Relaxed structures: Ti4CrN5

Films of Ti4CrN5 were cut with (001) or (110) faces. Each has the bulk's composition, and bare surfaces. Indices refer to the conventional cell of the ordered crystal (I4/mmm). On the cubic axes of the simpler crystal in which Ti and Cr aren't told apart, (001) is of the type {100} and (110) is of the type {100}. The in-plane lattice was held at the bulk's, and all atoms relaxed.

The (001) surface of Ti4CrN5 (I4/mmm), 10.4 Å film, spin-polarized, not the ground state, relaxed in r2SCAN:
10
Lattice="2.9846 0 0 0 2.9846 0 0 0 21.3576" pbc="T T F"
N 0 0 6.423
Ti 1.492 1.492 6.574
Ti 0 0 8.596
N 1.492 1.492 8.597
N 0 0 10.679
Cr 1.492 1.492 10.679
Ti 0 0 12.762
N 1.492 1.492 12.76
Ti 1.492 1.492 14.784
N 0 0 14.934

The (001) surface of Ti4CrN5 (I4/mmm), 10.4 Å film, spin-polarized, not the ground state, relaxed in PBEsol:
10
Lattice="2.9594 0 0 0 2.9594 0 0 0 21.3576" pbc="T T F"
N 0 0 6.471
Ti 1.48 1.48 6.64
N 1.48 1.48 8.63
Ti 0 0 8.669
N 0 0 10.679
Cr 1.48 1.48 10.679
Ti 0 0 12.689
N 1.48 1.48 12.728
Ti 1.48 1.48 14.718
N 0 0 14.886

The (110) surface of Ti4CrN5 (I4/mmm), 8.4 Å film, spin-polarized, not the ground state, relaxed in r2SCAN:
40
Lattice="10.7311 0.0006 0 -0.8303 4.1384 0 0 0 19.2782" pbc="T T F"
Cr -0.415 2.069 6.304
N 0 0 6.442
N 4.122 0.827 6.447
N 8.248 1.655 6.442
N 1.653 2.484 6.442
N 5.778 3.312 6.447
Ti 2.008 0.403 6.595
Ti 6.198 1.243 6.606
Ti 3.703 2.896 6.606
Ti 7.893 3.736 6.595
Cr 0 0 8.537
N 2.021 0.406 8.547
N 7.88 3.733 8.547
Ti 4.147 0.832 8.637
N 6.231 1.25 8.551
Ti 8.361 1.678 8.633
N -0.415 2.069 8.64
Ti 1.54 2.461 8.633
N 3.67 2.889 8.551
Ti 5.753 3.307 8.637
N 0 0 10.638
Ti 1.955 0.392 10.645
Ti 6.169 1.238 10.641
Ti 3.732 2.901 10.641
Ti 7.946 3.747 10.645
N 4.085 0.82 10.727
N 8.295 1.664 10.731
Cr -0.415 2.069 10.741
N 1.606 2.475 10.731
N 5.815 3.319 10.727
Ti 4.118 0.826 12.673
Ti 8.308 1.667 12.683
Ti 1.593 2.472 12.683
Ti 5.782 3.313 12.673
N 2.068 0.415 12.837
N 6.194 1.243 12.831
N -0.415 2.069 12.836
N 3.707 2.896 12.831
N 7.833 3.724 12.837
Cr 0 0 12.975

The (110) surface of Ti4CrN5 (I4/mmm), 8.4 Å film, spin-polarized, not the ground state, relaxed in PBEsol:
40
Lattice="10.6377 0 0 -0.8233 4.1035 0 0 0 19.2782" pbc="T T F"
N 0 0 6.469
N 4.087 0.82 6.459
N 8.199 1.645 6.467
Cr -0.412 2.052 6.5
N 1.615 2.458 6.467
N 5.728 3.284 6.459
Ti 1.975 0.396 6.624
Ti 6.156 1.235 6.623
Ti 3.658 2.868 6.623
Ti 7.839 3.707 6.624
Cr 0 0 8.557
N 2.005 0.402 8.565
Ti 4.107 0.824 8.639
N 6.172 1.238 8.562
Ti 8.282 1.662 8.646
N -0.412 2.052 8.59
Ti 1.532 2.442 8.646
N 3.642 2.865 8.562
Ti 5.707 3.279 8.639
N 7.81 3.701 8.565
Ti 1.944 0.39 10.632
Ti 6.119 1.228 10.639
Ti 3.695 2.876 10.639
Ti 7.87 3.713 10.632
N 0 0 10.688
N 4.054 0.813 10.716
N 8.221 1.649 10.713
Cr -0.412 2.052 10.721
N 1.593 2.454 10.713
N 5.76 3.29 10.716
Ti 4.07 0.817 12.655
Ti 8.251 1.655 12.654
Ti 1.563 2.448 12.654
Ti 5.745 3.287 12.655
Cr 0 0 12.778
N 2.027 0.407 12.812
N 6.14 1.232 12.82
N -0.412 2.052 12.809
N 3.675 2.872 12.82
N 7.788 3.697 12.812
